Relaxed surfaces of NdCoAsO (P4/nmm)

Miller indices refer to the conventional cell with roughly a = 4.1 Å, c = 8.1 Å. A slab's termination, or an adsorbate's site, needn't be the most stable one. Unless it was free, the lattice is the bulk crystal's, which may come from another functional.

A (114) slab (12 As, 12 Co, 12 Nd and 12 O atoms, net moment 5.2 μB), relaxed in RPBE:
48
Lattice="5.7361 0 0 0 14.2248 0 0 0 24.2438" pbc="T T F"
Nd 0 0.748 7.776
O 1.372 2.568 7.868
O 4.364 2.568 7.868
As 0 7.568 7.86
As 0 11.345 7.859
Co 1.274 9.457 8.232
Co 4.462 9.457 8.232
Nd 0 4.294 8.283
O 1.452 0.15 9.433
O 4.284 0.15 9.433
As 2.868 5.381 9.464
Nd 2.868 12.423 9.465
Nd 2.868 2.09 9.561
Co 1.417 7.187 9.701
Co 4.319 7.187 9.701
As 2.868 9.066 9.815
As 0 3.101 11.13
Nd 0 10.221 11.123
Co 1.448 4.948 11.294
Co 4.288 4.948 11.294
O 1.44 12.098 11.252
O 4.296 12.098 11.252
Nd 0 13.945 11.305
As 0 6.786 11.501
As 2.868 0.846 12.743
Co 1.42 2.684 12.95
Co 4.316 2.684 12.95
Nd 2.868 7.912 12.939
O 1.428 9.759 12.991
O 4.308 9.759 12.991
As 2.868 4.531 13.114
Nd 2.868 11.636 13.121
As 0 12.791 14.429
Co 1.451 0.445 14.543
Co 4.285 0.445 14.543
Nd 0 5.542 14.683
As 0 2.251 14.78
O 1.416 7.483 14.811
O 4.32 7.483 14.811
Nd 0 9.433 14.779
Nd 2.868 3.338 15.961
Co 1.594 12.4 16.011
Co 4.142 12.4 16.011
As 2.868 0.064 16.384
O 1.496 5.064 16.376
O 4.24 5.064 16.376
As 2.868 10.512 16.385
Nd 2.868 6.884 16.467

A (114) slab with H added as an adsorbate (24 As, 24 Co, 1 H, 24 Nd and 24 O atoms, net moment 7 μB), relaxed in RPBE with the first 48 atoms held:
97
Lattice="11.4721 0 0 0 14.2248 0 0 0 24.2438" pbc="T T F"
Nd 0 0.748 6.526
Nd 5.736 0.748 6.526
O 1.372 2.568 6.618
O 4.364 2.568 6.618
O 7.108 2.568 6.618
O 10.1 2.568 6.618
As 0 7.568 6.61
As 5.736 7.568 6.61
As 0 11.345 6.609
As 5.736 11.345 6.609
Nd 0 4.294 7.033
Nd 5.736 4.294 7.033
Co 1.274 9.457 6.982
Co 4.462 9.457 6.982
Co 7.01 9.457 6.982
Co 10.198 9.457 6.982
O 1.452 0.15 8.183
O 4.284 0.15 8.183
O 7.188 0.15 8.183
O 10.02 0.15 8.183
As 2.868 5.381 8.214
As 8.604 5.381 8.214
Nd 2.868 12.423 8.215
Nd 8.604 12.423 8.215
Nd 2.868 2.09 8.311
Nd 8.604 2.09 8.311
Co 1.417 7.187 8.451
Co 4.319 7.187 8.451
Co 7.153 7.187 8.451
Co 10.055 7.187 8.451
As 2.868 9.066 8.565
As 8.604 9.066 8.565
As 0 3.101 9.88
As 5.736 3.101 9.88
Nd 0 10.221 9.873
Nd 5.736 10.221 9.873
Co 1.448 4.948 10.044
Co 4.288 4.948 10.044
Co 7.184 4.948 10.044
Co 10.024 4.948 10.044
O 1.44 12.098 10.002
O 4.296 12.098 10.002
O 7.176 12.098 10.002
O 10.032 12.098 10.002
Nd 0 13.945 10.055
Nd 5.736 13.945 10.055
As 0 6.786 10.251
As 5.736 6.786 10.251
As 2.86 0.854 11.482
As 8.613 0.854 11.482
Co 1.417 2.694 11.709
Co 4.306 2.708 11.685
Co 7.167 2.708 11.685
Co 10.055 2.695 11.709
Nd 2.866 7.912 11.691
Nd 8.607 7.913 11.691
O 1.425 9.763 11.748
O 4.305 9.761 11.74
O 7.167 9.761 11.74
O 10.047 9.764 11.748
As 2.86 4.554 11.874
As 8.612 4.554 11.874
Nd 2.863 11.639 11.868
Nd 8.609 11.639 11.869
As 5.736 12.82 13.106
Co 4.318 0.466 13.249
Co 7.154 0.466 13.249
Co 1.48 0.441 13.317
Co 9.992 0.441 13.317
As 0 12.777 13.288
Nd 5.736 5.537 13.427
Nd 0 5.562 13.447
As 0 2.234 13.542
As 5.736 2.289 13.511
Nd 5.736 9.418 13.527
Nd 0 9.454 13.529
O 1.418 7.511 13.582
O 4.32 7.473 13.553
O 7.152 7.474 13.553
O 10.055 7.511 13.582
Nd 2.863 3.341 14.707
Nd 8.609 3.341 14.707
Co 1.783 12.4 14.719
Co 9.69 12.4 14.719
Co 4.361 12.422 14.886
Co 7.112 12.422 14.886
As 2.981 0.082 15.134
As 8.492 0.082 15.134
O 1.496 5.074 15.134
O 4.243 5.063 15.128
O 7.229 5.062 15.128
O 9.976 5.074 15.133
As 3.015 10.528 15.143
As 8.458 10.528 15.144
Nd 2.881 6.884 15.223
Nd 8.591 6.883 15.223
H 5.736 12.253 15.789

A (114) slab with H added as an adsorbate (24 As, 24 Co, 1 H, 24 Nd and 24 O atoms, net moment 9.4 μB), relaxed in RPBE with the first 48 atoms held:
97
Lattice="11.4721 0 0 0 14.2248 0 0 0 24.2438" pbc="T T F"
Nd 0 0.748 6.526
Nd 5.736 0.748 6.526
O 1.372 2.568 6.618
O 4.364 2.568 6.618
O 7.108 2.568 6.618
O 10.1 2.568 6.618
As 0 7.568 6.61
As 5.736 7.568 6.61
As 0 11.345 6.609
As 5.736 11.345 6.609
Nd 0 4.294 7.033
Nd 5.736 4.294 7.033
Co 1.274 9.457 6.982
Co 4.462 9.457 6.982
Co 7.01 9.457 6.982
Co 10.198 9.457 6.982
O 1.452 0.15 8.183
O 4.284 0.15 8.183
O 7.188 0.15 8.183
O 10.02 0.15 8.183
As 2.868 5.381 8.214
As 8.604 5.381 8.214
Nd 2.868 12.423 8.215
Nd 8.604 12.423 8.215
Nd 2.868 2.09 8.311
Nd 8.604 2.09 8.311
Co 1.417 7.187 8.451
Co 4.319 7.187 8.451
Co 7.153 7.187 8.451
Co 10.055 7.187 8.451
As 2.868 9.066 8.565
As 8.604 9.066 8.565
As 0 3.101 9.88
As 5.736 3.101 9.88
Nd 0 10.221 9.873
Nd 5.736 10.221 9.873
Co 1.448 4.948 10.044
Co 4.288 4.948 10.044
Co 7.184 4.948 10.044
Co 10.024 4.948 10.044
O 1.44 12.098 10.002
O 4.296 12.098 10.002
O 7.176 12.098 10.002
O 10.032 12.098 10.002
Nd 0 13.945 10.055
Nd 5.736 13.945 10.055
As 0 6.786 10.251
As 5.736 6.786 10.251
As 2.88 0.831 11.51
As 8.605 0.836 11.518
Nd 8.586 7.902 11.647
Co 1.423 2.661 11.701
Co 4.314 2.68 11.712
Co 7.153 2.675 11.717
Co 10.067 2.66 11.715
Nd 2.882 7.896 11.659
O 1.432 9.734 11.735
O 4.311 9.746 11.735
O 7.164 9.756 11.732
O 10.043 9.751 11.726
As 2.852 4.533 11.876
As 8.612 4.523 11.866
Nd 2.871 11.624 11.87
Nd 8.606 11.634 11.869
Nd 11.426 5.539 13.236
As 0.003 12.755 13.18
As 5.745 12.763 13.191
Co 1.451 0.399 13.302
Co 4.3 0.413 13.317
Co 7.181 0.425 13.32
Co 10.042 0.416 13.311
Nd 5.732 5.516 13.45
O 10.062 7.448 13.491
O 7.153 7.462 13.55
Nd 5.751 9.43 13.526
Nd 11.464 9.419 13.51
As 0.023 2.237 13.551
As 5.732 2.245 13.558
O 1.408 7.41 13.556
O 4.325 7.478 13.565
Nd 2.904 3.213 14.615
Nd 8.642 3.318 14.673
Co 1.616 12.344 14.762
Co 4.125 12.345 14.764
Co 7.365 12.36 14.769
Co 9.87 12.361 14.768
As 2.871 0.042 15.145
As 8.616 0.063 15.147
O 4.118 5.063 15.077
O 7.271 5.053 15.125
O 10.087 5.051 15.113
As 8.623 10.435 15.148
Nd 8.637 6.878 15.173
Nd 2.874 6.965 15.191
As 2.87 10.419 15.154
O 1.369 5.001 15.357
H 0.455 4.869 15.698

A (114) slab with Cl added as an adsorbate (24 As, 1 Cl, 24 Co, 24 Nd and 24 O atoms, net moment 6.3 μB), relaxed in RPBE with the first 48 atoms held:
97
Lattice="11.4721 0 0 0 14.2248 0 0 0 24.2438" pbc="T T F"
Nd 0 0.748 6.526
Nd 5.736 0.748 6.526
O 1.372 2.568 6.618
O 4.364 2.568 6.618
O 7.108 2.568 6.618
O 10.1 2.568 6.618
As 0 7.568 6.61
As 5.736 7.568 6.61
As 0 11.345 6.609
As 5.736 11.345 6.609
Nd 0 4.294 7.033
Nd 5.736 4.294 7.033
Co 1.274 9.457 6.982
Co 4.462 9.457 6.982
Co 7.01 9.457 6.982
Co 10.198 9.457 6.982
O 1.452 0.15 8.183
O 4.284 0.15 8.183
O 7.188 0.15 8.183
O 10.02 0.15 8.183
As 2.868 5.381 8.214
As 8.604 5.381 8.214
Nd 2.868 12.423 8.215
Nd 8.604 12.423 8.215
Nd 2.868 2.09 8.311
Nd 8.604 2.09 8.311
Co 1.417 7.187 8.451
Co 4.319 7.187 8.451
Co 7.153 7.187 8.451
Co 10.055 7.187 8.451
As 2.868 9.066 8.565
As 8.604 9.066 8.565
As 0 3.101 9.88
As 5.736 3.101 9.88
Nd 0 10.221 9.873
Nd 5.736 10.221 9.873
Co 1.448 4.948 10.044
Co 4.288 4.948 10.044
Co 7.184 4.948 10.044
Co 10.024 4.948 10.044
O 1.44 12.098 10.002
O 4.296 12.098 10.002
O 7.176 12.098 10.002
O 10.032 12.098 10.002
Nd 0 13.945 10.055
Nd 5.736 13.945 10.055
As 0 6.786 10.251
As 5.736 6.786 10.251
As 2.876 0.86 11.473
As 8.596 0.861 11.472
Co 1.431 2.696 11.683
Co 4.316 2.711 11.693
Co 7.156 2.708 11.69
Co 10.042 2.698 11.685
Nd 2.896 7.923 11.7
Nd 8.575 7.923 11.7
O 1.431 9.763 11.765
O 4.318 9.779 11.758
O 7.153 9.78 11.758
O 10.04 9.763 11.765
As 2.876 4.546 11.865
As 8.591 4.546 11.865
Nd 2.858 11.63 11.865
Nd 8.612 11.63 11.864
As 5.735 12.849 13.139
As 11.47 12.817 13.193
Co 1.463 0.469 13.279
Co 4.302 0.507 13.28
Co 7.174 0.499 13.279
Co 10.008 0.478 13.28
Nd 0 5.512 13.343
As 0.002 2.258 13.506
As 5.738 2.32 13.529
O 1.423 7.435 13.453
O 10.048 7.434 13.453
Nd 5.736 5.633 13.592
O 4.292 7.538 13.647
O 7.18 7.539 13.648
Nd -0.001 9.357 13.594
Nd 5.735 9.437 13.567
Nd 2.897 3.367 14.735
Nd 8.574 3.367 14.735
Co 1.625 12.469 14.775
Co 4.187 12.49 14.773
Co 7.276 12.485 14.782
Co 9.837 12.474 14.767
O 1.465 5.015 15.039
O 10.007 5.015 15.039
As 2.887 0.149 15.126
As 8.58 0.149 15.128
As 2.923 10.611 15.122
As 8.552 10.611 15.122
O 4.193 5.122 15.219
O 7.278 5.122 15.22
Nd 2.692 6.905 15.268
Nd 8.78 6.905 15.268
Cl 0 8.065 16.425

A (114) slab with O added as an adsorbate (24 As, 24 Co, 24 Nd and 25 O atoms, net moment 10.6 μB), relaxed in RPBE with the first 48 atoms held:
97
Lattice="11.4721 0 0 0 14.2248 0 0 0 24.2438" pbc="T T F"
Nd 0 0.748 6.526
Nd 5.736 0.748 6.526
O 1.372 2.568 6.618
O 4.364 2.568 6.618
O 7.108 2.568 6.618
O 10.1 2.568 6.618
As 0 7.568 6.61
As 5.736 7.568 6.61
As 0 11.345 6.609
As 5.736 11.345 6.609
Nd 0 4.294 7.033
Nd 5.736 4.294 7.033
Co 1.274 9.457 6.982
Co 4.462 9.457 6.982
Co 7.01 9.457 6.982
Co 10.198 9.457 6.982
O 1.452 0.15 8.183
O 4.284 0.15 8.183
O 7.188 0.15 8.183
O 10.02 0.15 8.183
As 2.868 5.381 8.214
As 8.604 5.381 8.214
Nd 2.868 12.423 8.215
Nd 8.604 12.423 8.215
Nd 2.868 2.09 8.311
Nd 8.604 2.09 8.311
Co 1.417 7.187 8.451
Co 4.319 7.187 8.451
Co 7.153 7.187 8.451
Co 10.055 7.187 8.451
As 2.868 9.066 8.565
As 8.604 9.066 8.565
As 0 3.101 9.88
As 5.736 3.101 9.88
Nd 0 10.221 9.873
Nd 5.736 10.221 9.873
Co 1.448 4.948 10.044
Co 4.288 4.948 10.044
Co 7.184 4.948 10.044
Co 10.024 4.948 10.044
O 1.44 12.098 10.002
O 4.296 12.098 10.002
O 7.176 12.098 10.002
O 10.032 12.098 10.002
Nd 0 13.945 10.055
Nd 5.736 13.945 10.055
As 0 6.786 10.251
As 5.736 6.786 10.251
As 2.856 0.84 11.491
As 8.616 0.841 11.491
Co 1.413 2.683 11.71
Co 4.297 2.697 11.676
Co 7.176 2.697 11.676
Co 10.059 2.683 11.71
Nd 2.863 7.907 11.691
Nd 8.609 7.907 11.691
O 1.425 9.759 11.746
O 4.304 9.755 11.737
O 7.168 9.755 11.737
O 10.047 9.759 11.746
As 2.857 4.542 11.872
As 8.615 4.542 11.872
Nd 2.863 11.638 11.863
Nd 8.609 11.638 11.863
As 5.736 12.797 13.127
Co 1.488 0.428 13.331
Co 4.315 0.427 13.256
Co 7.157 0.427 13.256
Co 9.984 0.428 13.331
As 0 12.773 13.31
Nd 5.736 5.519 13.413
Nd 0 5.561 13.449
As 0 2.217 13.547
As 5.736 2.249 13.495
O 4.322 7.459 13.548
O 7.15 7.459 13.548
Nd 5.736 9.399 13.522
Nd 0 9.456 13.526
O 1.42 7.512 13.592
O 10.052 7.512 13.592
Nd 2.86 3.327 14.703
Nd 8.612 3.327 14.703
Co 1.831 12.395 14.69
Co 9.641 12.395 14.69
As 2.974 0.092 15.145
As 8.498 0.092 15.145
O 4.246 5.045 15.117
O 7.226 5.045 15.117
O 1.498 5.066 15.131
O 9.974 5.066 15.131
As 3.016 10.518 15.123
As 8.456 10.518 15.123
Co 4.466 12.419 15.079
Co 7.006 12.419 15.079
Nd 2.888 6.865 15.224
Nd 8.584 6.865 15.224
O 5.736 12.245 16.292

A (114) slab with O added as an adsorbate (24 As, 24 Co, 24 Nd and 25 O atoms, net moment 6.8 μB), relaxed in RPBE with the first 48 atoms held:
97
Lattice="11.4721 0 0 0 14.2248 0 0 0 24.2438" pbc="T T F"
Nd 0 0.748 6.526
Nd 5.736 0.748 6.526
O 1.372 2.568 6.618
O 4.364 2.568 6.618
O 7.108 2.568 6.618
O 10.1 2.568 6.618
As 0 7.568 6.61
As 5.736 7.568 6.61
As 0 11.345 6.609
As 5.736 11.345 6.609
Nd 0 4.294 7.033
Nd 5.736 4.294 7.033
Co 1.274 9.457 6.982
Co 4.462 9.457 6.982
Co 7.01 9.457 6.982
Co 10.198 9.457 6.982
O 1.452 0.15 8.183
O 4.284 0.15 8.183
O 7.188 0.15 8.183
O 10.02 0.15 8.183
As 2.868 5.381 8.214
As 8.604 5.381 8.214
Nd 2.868 12.423 8.215
Nd 8.604 12.423 8.215
Nd 2.868 2.09 8.311
Nd 8.604 2.09 8.311
Co 1.417 7.187 8.451
Co 4.319 7.187 8.451
Co 7.153 7.187 8.451
Co 10.055 7.187 8.451
As 2.868 9.066 8.565
As 8.604 9.066 8.565
As 0 3.101 9.88
As 5.736 3.101 9.88
Nd 0 10.221 9.873
Nd 5.736 10.221 9.873
Co 1.448 4.948 10.044
Co 4.288 4.948 10.044
Co 7.184 4.948 10.044
Co 10.024 4.948 10.044
O 1.44 12.098 10.002
O 4.296 12.098 10.002
O 7.176 12.098 10.002
O 10.032 12.098 10.002
Nd 0 13.945 10.055
Nd 5.736 13.945 10.055
As 0 6.786 10.251
As 5.736 6.786 10.251
As 2.88 0.869 11.478
As 8.592 0.869 11.478
Co 1.433 2.718 11.689
Co 4.316 2.716 11.71
Co 7.156 2.716 11.71
Co 10.039 2.718 11.689
Nd 2.849 7.928 11.716
Nd 8.623 7.928 11.716
O 4.312 9.762 11.733
O 7.16 9.762 11.733
O 1.43 9.772 11.752
O 10.042 9.772 11.752
As 2.871 4.569 11.878
As 8.601 4.569 11.878
Nd 2.865 11.632 11.87
Nd 8.607 11.632 11.87
As 0 12.839 13.043
Co 1.423 0.458 13.24
Co 10.049 0.458 13.24
As 5.736 12.847 13.236
Co 4.246 0.485 13.327
Co 7.226 0.485 13.327
Nd 5.736 5.563 13.448
As 0 2.281 13.515
As 5.736 2.265 13.547
Nd 0 5.569 13.453
Nd 5.736 9.454 13.521
O 1.418 7.493 13.592
O 4.321 7.502 13.581
O 7.152 7.502 13.581
O 10.054 7.493 13.592
Nd 0 9.491 13.612
Nd 2.868 3.347 14.721
Nd 8.604 3.347 14.721
Co 4 12.462 14.684
Co 7.472 12.462 14.684
Co 1.357 12.281 14.858
Co 10.115 12.281 14.858
As 2.718 0.069 15.142
As 8.754 0.069 15.142
O 1.495 5.069 15.144
O 4.241 5.071 15.137
O 7.231 5.071 15.137
O 9.977 5.069 15.144
As 2.955 10.515 15.103
As 8.517 10.515 15.103
Nd 2.867 6.89 15.236
Nd 8.605 6.89 15.236
O 0 11.123 15.413

A (102) slab (6 As, 6 Co, 6 Nd and 6 O atoms, net moment 0.2 μB), relaxed in RPBE:
24
Lattice="4.056 0 0 0 11.685 0 0 0 22.8183" pbc="T T F"
O 1.007 0.879 7.729
Co 1.007 6.652 8.341
As 3.035 7.61 8.348
As 1.007 4.377 8.393
Nd 3.035 1.724 8.539
Nd 1.007 10.327 8.475
O 3.035 11.181 9.196
Co 3.035 5.27 9.275
Co 1.007 3.939 10.699
O 1.007 9.81 10.706
Nd 1.007 7.491 11.238
As 1.007 1.669 11.256
As 3.035 4.799 11.548
Nd 3.035 10.661 11.566
Co 3.035 2.529 12.104
O 3.035 8.342 12.097
Co 1.007 1.198 13.528
O 1.007 6.971 13.608
Nd 1.007 4.744 14.265
Nd 3.035 7.826 14.329
As 3.035 2.09 14.41
As 1.007 10.543 14.455
Co 3.035 11.501 14.462
O 3.035 5.588 15.075

A (102) slab with N added as an adsorbate (12 As, 12 Co, 1 N, 12 Nd and 12 O atoms, net moment 0.1 μB), relaxed in RPBE with the first 28 atoms held:
49
Lattice="8.112 0 0 0 11.685 0 0 0 22.8183" pbc="T T F"
O 1.007 0.879 6.479
O 5.063 0.879 6.479
As 1.007 4.377 7.143
As 5.063 4.377 7.143
Co 1.007 6.652 7.091
Co 5.063 6.652 7.091
As 3.035 7.61 7.098
As 7.091 7.61 7.098
Nd 1.007 10.327 7.225
Nd 5.063 10.327 7.225
Nd 3.035 1.724 7.289
Nd 7.091 1.724 7.289
O 3.035 11.181 7.946
O 7.091 11.181 7.946
Co 3.035 5.27 8.025
Co 7.091 5.27 8.025
Co 1.007 3.939 9.449
Co 5.063 3.939 9.449
O 1.007 9.81 9.456
O 5.063 9.81 9.456
As 1.007 1.669 10.006
As 5.063 1.669 10.006
Nd 1.007 7.491 9.988
Nd 5.063 7.491 9.988
As 3.035 4.799 10.298
As 7.091 4.799 10.298
Nd 3.035 10.661 10.316
Nd 7.091 10.661 10.316
Co 3.041 2.543 10.844
Co 7.084 2.543 10.845
O 3.008 8.369 10.867
O 7.118 8.369 10.867
Co 1.004 1.349 12.25
O 1.007 6.781 12.219
Co 5.062 1.284 12.276
O 5.063 6.976 12.373
Nd 5.063 4.804 13.049
Nd 1.007 4.667 13.085
As 5.062 10.682 13.072
As 3.039 2.153 13.166
As 7.083 2.153 13.167
Nd 2.906 7.763 13.15
Nd 7.22 7.764 13.15
Co 2.995 11.587 13.173
Co 7.13 11.587 13.173
As 1.005 10.661 13.71
O 3.013 5.547 13.874
O 7.113 5.547 13.874
N 1.008 8.944 14.166

A (102) slab with N added as an adsorbate (12 As, 12 Co, 1 N, 12 Nd and 12 O atoms, net moment 0.5 μB), relaxed in RPBE with the first 28 atoms held:
49
Lattice="8.112 0 0 0 11.685 0 0 0 22.8183" pbc="T T F"
O 1.007 0.879 6.479
O 5.063 0.879 6.479
As 1.007 4.377 7.143
As 5.063 4.377 7.143
Co 1.007 6.652 7.091
Co 5.063 6.652 7.091
As 3.035 7.61 7.098
As 7.091 7.61 7.098
Nd 1.007 10.327 7.225
Nd 5.063 10.327 7.225
Nd 3.035 1.724 7.289
Nd 7.091 1.724 7.289
O 3.035 11.181 7.946
O 7.091 11.181 7.946
Co 3.035 5.27 8.025
Co 7.091 5.27 8.025
Co 1.007 3.939 9.449
Co 5.063 3.939 9.449
O 1.007 9.81 9.456
O 5.063 9.81 9.456
As 1.007 1.669 10.006
As 5.063 1.669 10.006
Nd 1.007 7.491 9.988
Nd 5.063 7.491 9.988
As 3.035 4.799 10.298
As 7.091 4.799 10.298
Nd 3.035 10.661 10.316
Nd 7.091 10.661 10.316
Co 7.084 2.533 10.837
O 7.095 8.326 10.833
Co 3.039 2.518 10.879
O 3.033 8.358 10.855
Co 5.068 1.169 12.279
Co 0.986 1.257 12.299
O 1.008 6.965 12.356
O 5.08 6.951 12.359
As 5.217 10.524 12.95
As 0.893 10.611 12.91
Nd 1.02 4.741 13.041
Nd 5.055 4.739 13.036
Nd 3.022 7.83 13.12
Nd 7.087 7.794 13.078
As 3.034 1.993 13.186
As 7.086 2.168 13.16
Co 3.183 11.36 13.454
Co 7.085 11.637 13.518
O 7.096 5.59 13.841
O 3.035 5.548 13.856
N 2.204 9.966 14.105

A (102) slab (12 As, 12 Co, 12 Nd and 12 O atoms, net moment 0.7 μB), relaxed in RPBE with the first 28 atoms held:
48
Lattice="8.112 0 0 0 11.685 0 0 0 22.8183" pbc="T T F"
O 1.007 0.879 6.479
O 5.063 0.879 6.479
As 1.007 4.377 7.143
As 5.063 4.377 7.143
Co 1.007 6.652 7.091
Co 5.063 6.652 7.091
As 3.035 7.61 7.098
As 7.091 7.61 7.098
Nd 1.007 10.327 7.225
Nd 5.063 10.327 7.225
Nd 3.035 1.724 7.289
Nd 7.091 1.724 7.289
O 3.035 11.181 7.946
O 7.091 11.181 7.946
Co 3.035 5.27 8.025
Co 7.091 5.27 8.025
Co 1.007 3.939 9.449
Co 5.063 3.939 9.449
O 1.007 9.81 9.456
O 5.063 9.81 9.456
As 1.007 1.669 10.006
As 5.063 1.669 10.006
Nd 1.007 7.491 9.988
Nd 5.063 7.491 9.988
As 3.035 4.799 10.298
As 7.091 4.799 10.298
Nd 3.035 10.661 10.316
Nd 7.091 10.661 10.316
O 3.035 8.344 10.849
O 7.091 8.344 10.849
Co 3.035 2.529 10.857
Co 7.091 2.529 10.857
Co 1.004 1.202 12.28
Co 5.06 1.203 12.28
O 1.008 6.971 12.355
O 5.064 6.973 12.356
Nd 1.008 4.743 13.014
Nd 5.065 4.744 13.014
Nd 3.035 7.825 13.08
Nd 7.092 7.826 13.08
As 3.032 2.095 13.163
As 7.088 2.095 13.163
As 1.004 10.543 13.193
As 5.06 10.544 13.193
Co 3.032 11.504 13.208
Co 7.088 11.505 13.208
O 3.036 5.589 13.826
O 7.093 5.589 13.826

A (102) slab with H added as an adsorbate (12 As, 12 Co, 1 H, 12 Nd and 12 O atoms, net moment 0.6 μB), relaxed in RPBE with the first 28 atoms held:
49
Lattice="8.112 0 0 0 11.685 0 0 0 22.8183" pbc="T T F"
O 1.007 0.879 6.479
O 5.063 0.879 6.479
As 1.007 4.377 7.143
As 5.063 4.377 7.143
Co 1.007 6.652 7.091
Co 5.063 6.652 7.091
As 3.035 7.61 7.098
As 7.091 7.61 7.098
Nd 1.007 10.327 7.225
Nd 5.063 10.327 7.225
Nd 3.035 1.724 7.289
Nd 7.091 1.724 7.289
O 3.035 11.181 7.946
O 7.091 11.181 7.946
Co 3.035 5.27 8.025
Co 7.091 5.27 8.025
Co 1.007 3.939 9.449
Co 5.063 3.939 9.449
O 1.007 9.81 9.456
O 5.063 9.81 9.456
As 1.007 1.669 10.006
As 5.063 1.669 10.006
Nd 1.007 7.491 9.988
Nd 5.063 7.491 9.988
As 3.035 4.799 10.298
As 7.091 4.799 10.298
Nd 3.035 10.661 10.316
Nd 7.091 10.661 10.316
Co 7.091 2.521 10.849
O 3.035 8.342 10.849
Co 3.035 2.519 10.877
O 7.091 8.342 10.853
Co 1.031 1.157 12.281
Co 5.039 1.157 12.281
O 1.009 6.966 12.36
O 5.06 6.966 12.36
Nd 1.012 4.732 13.004
Nd 5.058 4.732 13.004
As 7.091 2.057 13.136
Nd 3.035 7.825 13.081
Nd 7.091 7.806 13.08
As 1.006 10.55 13.074
As 5.064 10.55 13.074
As 3.035 2.04 13.193
Co 7.091 11.486 13.274
Co 3.035 11.446 13.487
O 3.035 5.584 13.818
O 7.091 5.573 13.817
H 3.035 10.711 14.806

A (102) slab with H added as an adsorbate (12 As, 12 Co, 1 H, 12 Nd and 12 O atoms, net moment 0.7 μB), relaxed in RPBE with the first 28 atoms held:
49
Lattice="8.112 0 0 0 11.685 0 0 0 22.8183" pbc="T T F"
O 1.007 0.879 6.479
O 5.063 0.879 6.479
As 1.007 4.377 7.143
As 5.063 4.377 7.143
Co 1.007 6.652 7.091
Co 5.063 6.652 7.091
As 3.035 7.61 7.098
As 7.091 7.61 7.098
Nd 1.007 10.327 7.225
Nd 5.063 10.327 7.225
Nd 3.035 1.724 7.289
Nd 7.091 1.724 7.289
O 3.035 11.181 7.946
O 7.091 11.181 7.946
Co 3.035 5.27 8.025
Co 7.091 5.27 8.025
Co 1.007 3.939 9.449
Co 5.063 3.939 9.449
O 1.007 9.81 9.456
O 5.063 9.81 9.456
As 1.007 1.669 10.006
As 5.063 1.669 10.006
Nd 1.007 7.491 9.988
Nd 5.063 7.491 9.988
As 3.035 4.799 10.298
As 7.091 4.799 10.298
Nd 3.035 10.661 10.316
Nd 7.091 10.661 10.316
Co 3.035 2.518 10.862
Co 7.091 2.521 10.866
O 3.035 8.32 10.863
O 7.091 8.35 10.851
Co 1.001 1.168 12.281
Co 5.069 1.168 12.281
O 0.959 6.932 12.396
O 5.111 6.932 12.396
Nd 1.115 4.629 12.836
Nd 4.955 4.629 12.836
Nd 3.035 7.788 13.067
Nd 7.091 7.939 13.053
As 3.035 2.052 13.162
As 7.091 2.094 13.171
As 1.003 10.499 13.206
As 5.067 10.499 13.206
Co 3.035 11.461 13.213
Co 7.091 11.486 13.219
O 3.035 5.497 13.748
O 7.091 5.538 14.051
H 7.091 5.258 14.98

A (102) slab with OH added as an adsorbate (12 As, 12 Co, 1 H, 12 Nd and 13 O atoms, net moment 0.9 μB), relaxed in RPBE with the first 28 atoms held:
50
Lattice="8.112 0 0 0 11.685 0 0 0 22.8183" pbc="T T F"
O 1.007 0.879 6.479
O 5.063 0.879 6.479
As 1.007 4.377 7.143
As 5.063 4.377 7.143
Co 1.007 6.652 7.091
Co 5.063 6.652 7.091
As 3.035 7.61 7.098
As 7.091 7.61 7.098
Nd 1.007 10.327 7.225
Nd 5.063 10.327 7.225
Nd 3.035 1.724 7.289
Nd 7.091 1.724 7.289
O 3.035 11.181 7.946
O 7.091 11.181 7.946
Co 3.035 5.27 8.025
Co 7.091 5.27 8.025
Co 1.007 3.939 9.449
Co 5.063 3.939 9.449
O 1.007 9.81 9.456
O 5.063 9.81 9.456
As 1.007 1.669 10.006
As 5.063 1.669 10.006
Nd 1.007 7.491 9.988
Nd 5.063 7.491 9.988
As 3.035 4.799 10.298
As 7.091 4.799 10.298
Nd 3.035 10.661 10.316
Nd 7.091 10.661 10.316
Co 3.036 2.543 10.847
Co 7.09 2.543 10.847
O 3.043 8.354 10.857
O 7.083 8.354 10.857
O 5.063 6.837 12.227
Co 1.007 1.262 12.27
Co 5.063 1.315 12.274
O 1.007 7 12.412
Nd 1.007 4.802 13.011
As 5.063 10.699 13.008
Nd 5.063 4.711 13.082
As 3.02 2.157 13.168
As 7.106 2.157 13.168
Nd 3.155 7.777 13.173
Nd 6.971 7.777 13.173
As 1.007 10.632 13.199
Co 3.028 11.593 13.188
Co 7.098 11.593 13.188
O 3.041 5.535 13.83
O 7.085 5.535 13.829
O 5.063 8.104 14.71
H 5.063 8.712 15.465

A (102) slab with O added as an adsorbate (12 As, 12 Co, 12 Nd and 13 O atoms, net moment 0.1 μB), relaxed in RPBE with the first 28 atoms held:
49
Lattice="8.112 0 0 0 11.685 0 0 0 22.8183" pbc="T T F"
O 1.007 0.879 6.479
O 5.063 0.879 6.479
As 1.007 4.377 7.143
As 5.063 4.377 7.143
Co 1.007 6.652 7.091
Co 5.063 6.652 7.091
As 3.035 7.61 7.098
As 7.091 7.61 7.098
Nd 1.007 10.327 7.225
Nd 5.063 10.327 7.225
Nd 3.035 1.724 7.289
Nd 7.091 1.724 7.289
O 3.035 11.181 7.946
O 7.091 11.181 7.946
Co 3.035 5.27 8.025
Co 7.091 5.27 8.025
Co 1.007 3.939 9.449
Co 5.063 3.939 9.449
O 1.007 9.81 9.456
O 5.063 9.81 9.456
As 1.007 1.669 10.006
As 5.063 1.669 10.006
Nd 1.007 7.491 9.988
Nd 5.063 7.491 9.988
As 3.035 4.799 10.298
As 7.091 4.799 10.298
Nd 3.035 10.661 10.316
Nd 7.091 10.661 10.316
Co 3.044 2.535 10.85
Co 7.076 2.535 10.85
O 3.008 8.367 10.874
O 7.117 8.368 10.875
O 1.005 6.795 12.225
Co 5.056 1.232 12.286
Co 0.999 1.34 12.252
O 5.061 6.977 12.381
Nd 1.004 4.654 13.04
Nd 5.06 4.778 13.022
Nd 2.919 7.758 13.133
Nd 7.203 7.756 13.133
As 5.053 10.638 13.063
As 3.031 2.131 13.168
As 7.08 2.129 13.169
Co 7.103 11.548 13.242
Co 3.003 11.55 13.236
O 3.01 5.543 13.846
O 7.11 5.542 13.846
As 0.998 10.763 13.814
O 1.003 8.923 14.089
